Relaxed structures from a DFT study of a free-standing 0.19 nm thick (100) film of Mo3Al (Pm-3n); 1 atomic layer, both faces Al/Mo-terminated

They can include metastable forms, forms that only their symmetry keeps from distorting, and reference structures, such as a clean host or a free molecule. Many lattices were held, and may come from another functional.

A film (1 Al and 2 Mo atoms), relaxed in PBEsol:
3
Lattice="4.9501 0 0 0 4.9501 0 0 0 15" pbc="T T F"
Mo 2.513 1.474 7.455
Mo 2.513 3.458 7.461
Al 0.039 4.943 7.458

A film (1 Al and 2 Mo atoms), relaxed in PBEsol:
3
Lattice="4.9501 0 0 0 4.9501 0 0 0 15" pbc="T T F"
Al 0 0 7.5
Mo 2.475 1.004 7.5
Mo 2.475 3.946 7.5

A film (1 Al and 2 Mo atoms), relaxed in r2SCAN:
3
Lattice="4.9501 0 0 0 4.9501 0 0 0 15" pbc="T T F"
Al 0 0 7.5
Mo 2.475 1.056 7.5
Mo 2.475 3.894 7.5
